Relaxed structures: P6/mmm SrPd5(10-10) on P21/c La2Si2O7(001)

2 cells of SrPd5(10-10) on 1 of La2Si2O7(001), with [1-210] along [100]; the film is strained by +0.7% and −0.4% in the plane and +0.1% along its normal. The learned potential PET-MAD placed the film on the substrate, for up to three pairs of terminations. DFT then relaxed up to 6 Å on each side of the interface, with the rest of the substrate held and the rest of the film rigid, and the same atoms of each slab alone.

The interface (12 La, 42 O, 30 Pd, 12 Si and 6 Sr atoms), relaxed in r2SCAN+rVV10:
102
Lattice="5.4243 0 0 0 8.7458 0 0 0 48" pbc="T T F"
O 3.498 3.251 7.17
La 1.684 2.153 7.708
O 0.544 3.92 7.793
Si 4.408 4.219 8.113
O 4.05 5.777 8.148
O 1.246 6.981 9.318
O 0.098 1.232 9.381
La 4.316 7.543 9.405
O 2.94 1.236 9.615
O 4.152 3.617 9.657
Si 4.285 2.062 10.082
Si 1.471 6.635 10.861
O 1.414 5.079 11.332
O 2.853 7.35 11.365
La 1.464 0.928 11.63
O 0.222 7.448 11.586
O 4.529 1.913 11.668
O 1.965 2.873 12.759
Si 1.575 4.435 12.823
La 4.201 7.076 13.51
O 2.808 5.109 13.637
O 0.219 4.668 13.703
O 2.728 0.295 13.8
O 0.138 0.736 13.866
La 4.169 2.703 13.993
Si 1.371 0.062 14.68
O 0.981 7.246 14.744
O 3.78 6.428 15.809
La 1.494 5.317 15.864
O 2.77 3.097 16
O 1.542 0.685 16.174
O 0.181 3.019 16.256
Si 1.545 2.225 16.68
Si 4.066 6.52 17.392
O 0.006 5.727 17.816
O 4.07 8.061 17.898
O 2.841 5.648 18.072
La 4.117 3.428 18.207
O 1.832 2.318 18.263
O 4.63 1.5 19.327
Si 4.24 8.684 19.391
La 1.442 6.043 20.078
O 0.049 8.01 20.205
O 2.884 8.451 20.271
O 2.803 3.637 20.434
O 5.393 4.078 20.368
La 1.41 1.67 20.562
Si 4.038 4.302 21.257
O 3.666 5.869 21.324
O 1.049 6.68 22.406
La 4.182 7.816 22.416
O 5.382 1.305 22.509
O 2.746 1.405 22.776
O 4.181 3.68 22.762
Si 4.143 2.124 23.237
Si 1.346 6.658 23.988
O 2.723 7.444 24.386
O 1.29 5.141 24.582
O 0.176 7.641 24.619
La 1.275 1.21 24.738
O 4.404 1.849 24.793
Si 1.366 4.588 26.143
O 1.502 2.978 26.201
La 4.117 6.975 26.416
O 0.069 5.175 26.931
O 2.591 5.349 26.883
Pd 4.308 8.593 28.537
Sr 1.686 2.168 28.658
Pd 4.338 4.255 28.678
Sr 1.461 6.322 28.91
Pd 4.431 2.032 30.189
Pd 4.168 6.442 30.227
Pd 0.244 8.544 30.924
Pd 2.933 8.673 30.905
Pd 2.957 4.161 30.982
Pd 0.23 4.291 31.024
Pd 1.511 2.033 31.761
Pd 1.7 6.43 31.87
Sr 4.283 2.03 33.297
Pd 1.611 4.21 33.306
Sr 4.356 6.435 33.317
Pd 1.604 8.629 33.299
Pd 1.607 2.048 34.848
Pd 1.607 6.421 34.848
Pd 0.253 4.233 35.628
Pd 2.964 4.234 35.625
Pd 0.253 8.606 35.628
Pd 2.964 8.607 35.625
Pd 4.317 2.048 36.391
Pd 4.317 6.42 36.391
Sr 1.605 2.053 37.93
Pd 4.322 4.234 37.94
Sr 1.605 6.425 37.93
Pd 4.322 8.607 37.94
Pd 4.322 2.047 39.615
Pd 4.322 6.42 39.615
Pd 0.271 4.233 40.245
Pd 2.946 4.233 40.243
Pd 0.271 8.606 40.245
Pd 2.946 8.606 40.243
Pd 1.607 2.046 40.85
Pd 1.607 6.419 40.85

The strained slab of P6/mmm SrPd5(10-10) alone (30 Pd and 6 Sr atoms), relaxed in r2SCAN+rVV10:
36
Lattice="5.4243 0 0 0 8.7458 0 0 0 25.6" pbc="T T F"
Pd 4.338 4.223 6.682
Pd 4.338 8.596 6.682
Sr 1.627 2.038 6.876
Sr 1.627 6.411 6.876
Pd 4.339 2.037 8.241
Pd 4.339 6.41 8.241
Pd 0.269 4.223 9.02
Pd 2.986 4.223 9.022
Pd 0.269 8.596 9.02
Pd 2.986 8.596 9.022
Pd 1.626 2.037 9.872
Pd 1.626 6.409 9.872
Sr 4.338 2.038 11.355
Pd 1.626 4.223 11.353
Sr 4.338 6.411 11.355
Pd 1.626 8.596 11.353
Pd 1.625 2.036 12.897
Pd 1.625 6.409 12.897
Pd 0.271 4.221 13.678
Pd 2.983 4.223 13.675
Pd 0.271 8.594 13.678
Pd 2.983 8.596 13.675
Pd 4.335 2.036 14.441
Pd 4.335 6.409 14.441
Sr 1.624 2.041 15.98
Pd 4.34 4.222 15.989
Sr 1.624 6.414 15.98
Pd 4.34 8.595 15.989
Pd 4.34 2.035 17.665
Pd 4.34 6.408 17.665
Pd 0.29 4.221 18.295
Pd 2.964 4.221 18.293
Pd 0.29 8.594 18.295
Pd 2.964 8.594 18.293
Pd 1.625 2.034 18.9
Pd 1.625 6.407 18.9

The interface (12 La, 42 O, 30 Pd, 12 Si and 6 Sr atoms), relaxed in r2SCAN+rVV10:
102
Lattice="5.4243 0 0 0 8.7458 0 0 0 48" pbc="T T F"
O 3.498 3.251 7.443
La 1.684 2.153 7.98
O 0.544 3.92 8.066
Si 4.408 4.219 8.385
O 4.05 5.777 8.421
O 1.246 6.981 9.591
O 0.098 1.232 9.654
La 4.316 7.543 9.677
O 2.94 1.236 9.888
O 4.152 3.617 9.93
Si 4.285 2.062 10.355
Si 1.471 6.635 11.134
O 1.414 5.079 11.605
O 2.853 7.35 11.637
La 1.464 0.928 11.903
O 4.529 1.913 11.94
O 0.222 7.448 11.859
O 1.965 2.873 13.032
Si 1.575 4.435 13.096
La 4.201 7.076 13.783
O 2.808 5.109 13.91
O 0.219 4.668 13.976
O 2.728 0.295 14.073
O 0.138 0.736 14.139
La 4.169 2.703 14.266
Si 1.371 0.062 14.953
O 0.981 7.246 15.017
La 1.494 5.317 16.137
O 3.78 6.428 16.081
O 2.77 3.097 16.273
O 1.542 0.685 16.447
O 0.181 3.019 16.529
Si 1.545 2.225 16.953
Si 4.066 6.52 17.664
O 0.006 5.727 18.088
O 4.07 8.061 18.171
O 2.841 5.648 18.345
O 1.832 2.318 18.536
La 4.117 3.428 18.48
O 4.63 1.5 19.6
Si 4.24 8.684 19.664
La 1.442 6.043 20.351
O 0.049 8.01 20.478
O 2.884 8.451 20.544
O 5.393 4.078 20.641
O 2.803 3.637 20.707
La 1.41 1.67 20.835
Si 4.04 4.285 21.545
O 3.671 5.852 21.634
O 1.101 6.847 22.623
La 4.145 7.837 22.675
O 5.405 1.282 22.793
O 4.201 3.648 23.042
O 2.774 1.379 23.068
Si 4.171 2.096 23.536
Si 1.321 6.699 24.203
O 1.348 5.133 24.627
O 2.654 7.515 24.696
O 0.084 7.546 24.886
La 1.31 1.117 25.048
O 4.441 1.784 25.087
O 1.609 3.044 26.238
Si 1.177 4.59 26.168
O 5.103 4.915 26.684
La 4.005 6.955 26.689
O 2.196 5.532 27.047
Pd 0.866 2.362 28.201
Pd 1.141 6.956 28.346
Pd 2.513 0.377 28.879
Pd 5.087 4.723 28.946
Pd 5.227 0.216 29.108
Pd 2.409 4.596 29.102
Pd 3.892 2.464 29.681
Pd 3.722 6.88 29.843
Pd 3.792 0.339 31.323
Sr 1.147 2.483 31.291
Pd 3.87 4.622 31.33
Sr 1.073 6.819 31.343
Pd 3.853 2.478 32.909
Pd 3.816 6.858 32.851
Pd 2.484 0.294 33.647
Pd 5.195 0.296 33.644
Pd 2.484 4.667 33.647
Pd 5.195 4.669 33.644
Pd 1.125 2.482 34.423
Pd 1.125 6.855 34.423
Pd 1.127 0.296 35.962
Sr 3.837 2.492 35.955
Pd 1.127 4.669 35.962
Sr 3.837 6.865 35.955
Pd 1.125 2.483 37.474
Pd 1.125 6.855 37.474
Pd 2.481 0.297 38.293
Pd 5.197 0.296 38.291
Pd 2.481 4.67 38.293
Pd 5.197 4.669 38.291
Pd 3.838 2.483 39.066
Pd 3.838 6.856 39.066
Sr 1.129 2.487 40.463
Sr 1.129 6.859 40.463
Pd 3.838 0.298 40.617
Pd 3.838 4.671 40.617

The strained slab of P6/mmm SrPd5(10-10) alone (30 Pd and 6 Sr atoms), relaxed in r2SCAN+rVV10:
36
Lattice="5.4243 0 0 0 8.7458 0 0 0 25.6" pbc="T T F"
Pd 1.114 2.547 6.705
Pd 1.162 6.919 6.718
Pd 5.23 0.347 7.32
Pd 2.474 0.377 7.318
Pd 2.475 4.718 7.318
Pd 5.228 4.747 7.321
Pd 3.871 2.547 7.934
Pd 3.83 6.922 7.936
Pd 3.853 0.364 9.613
Sr 1.141 2.562 9.626
Pd 3.849 4.734 9.613
Sr 1.127 6.928 9.633
Pd 3.85 2.549 11.163
Pd 3.845 6.922 11.16
Pd 2.495 0.362 11.935
Pd 5.206 0.363 11.932
Pd 2.495 4.735 11.935
Pd 5.206 4.736 11.932
Pd 1.136 2.55 12.711
Pd 1.136 6.923 12.711
Pd 1.139 0.364 14.25
Sr 3.849 2.559 14.243
Pd 1.139 4.737 14.25
Sr 3.849 6.932 14.243
Pd 1.136 2.55 15.762
Pd 1.136 6.923 15.762
Pd 2.492 0.364 16.582
Pd 5.208 0.364 16.579
Pd 2.492 4.737 16.582
Pd 5.208 4.737 16.579
Pd 3.85 2.551 17.354
Pd 3.85 6.924 17.354
Sr 1.14 2.554 18.751
Sr 1.14 6.927 18.751
Pd 3.85 0.365 18.905
Pd 3.85 4.738 18.905

The interface (12 La, 42 O, 30 Pd, 12 Si and 6 Sr atoms), relaxed in r2SCAN+rVV10:
102
Lattice="5.4243 0 0 0 8.7458 0 0 0 48" pbc="T T F"
O 5.419 4.089 6.841
O 2.74 3.845 7.01
La 1.495 5.597 7.091
Si 4.106 4.247 7.739
O 3.914 5.895 7.976
O 1.218 6.728 9.138
O 4.29 3.49 9.173
O 0.071 1.001 9.427
La 4.183 7.782 9.373
O 3.008 1.152 9.761
Si 4.346 2.062 9.945
Si 1.401 6.577 10.744
O 1.389 5.036 11.217
O 2.753 7.328 11.235
O 0.139 7.409 11.38
La 1.412 0.993 11.488
O 4.686 2.287 11.521
O 1.965 2.873 12.658
Si 1.575 4.435 12.722
La 4.201 7.076 13.409
O 2.808 5.109 13.536
O 0.219 4.668 13.602
O 2.728 0.295 13.699
O 0.138 0.736 13.765
La 4.169 2.703 13.893
Si 1.371 0.062 14.58
O 0.981 7.246 14.643
O 3.78 6.428 15.708
La 1.494 5.317 15.764
O 2.77 3.097 15.899
O 1.542 0.685 16.073
O 0.181 3.019 16.155
Si 1.545 2.225 16.579
Si 4.066 6.52 17.291
O 0.006 5.727 17.715
O 4.07 8.061 17.797
O 2.841 5.648 17.971
La 4.117 3.428 18.107
O 1.832 2.318 18.162
O 4.63 1.5 19.227
Si 4.24 8.684 19.29
La 1.442 6.043 19.977
O 0.049 8.01 20.105
O 2.884 8.451 20.171
O 2.803 3.637 20.334
O 5.393 4.078 20.268
La 1.41 1.67 20.461
Si 4.035 4.33 21.138
O 3.631 5.883 21.18
O 0.92 6.471 22.373
La 4.195 7.776 22.363
O 0.009 1.353 22.491
O 2.798 1.443 22.586
O 4.198 3.733 22.66
Si 4.153 2.177 23.097
Si 1.271 6.752 23.931
O 2.603 7.669 24.105
La 1.407 1.029 24.504
O 0.118 7.793 24.456
O 4.247 1.964 24.7
O 1.362 5.367 24.779
O 1.517 2.971 25.951
Si 1.413 4.611 26.206
La 4.071 3.064 26.779
O 0.111 4.834 27.132
O 2.701 4.941 27.129
Pd 3.973 1.533 28.887
Pd 3.878 5.897 28.942
Sr 1.166 7.932 29.047
Sr 1.318 3.872 29.216
Pd 4.043 3.712 30.53
Pd 3.855 8.111 30.495
Pd 5.317 1.498 31.245
Pd 2.582 1.591 31.239
Pd 2.599 5.874 31.323
Pd 5.295 5.967 31.272
Pd 1.3 8.114 32.079
Pd 1.16 3.724 32.183
Pd 1.234 1.525 33.615
Sr 3.914 3.722 33.626
Pd 1.218 5.94 33.615
Sr 3.968 8.119 33.61
Pd 1.227 3.731 35.161
Pd 1.227 8.104 35.161
Pd 2.585 1.545 35.938
Pd 5.298 1.544 35.941
Pd 2.585 5.918 35.938
Pd 5.298 5.917 35.941
Pd 3.937 3.731 36.705
Pd 3.937 8.104 36.705
Sr 1.226 3.736 38.243
Sr 1.226 8.109 38.243
Pd 3.942 1.545 38.253
Pd 3.942 5.918 38.253
Pd 3.942 3.731 39.928
Pd 3.942 8.104 39.928
Pd 2.566 1.544 40.556
Pd 5.316 1.544 40.559
Pd 2.566 5.917 40.556
Pd 5.316 5.917 40.559
Pd 1.227 3.729 41.163
Pd 1.227 8.102 41.163
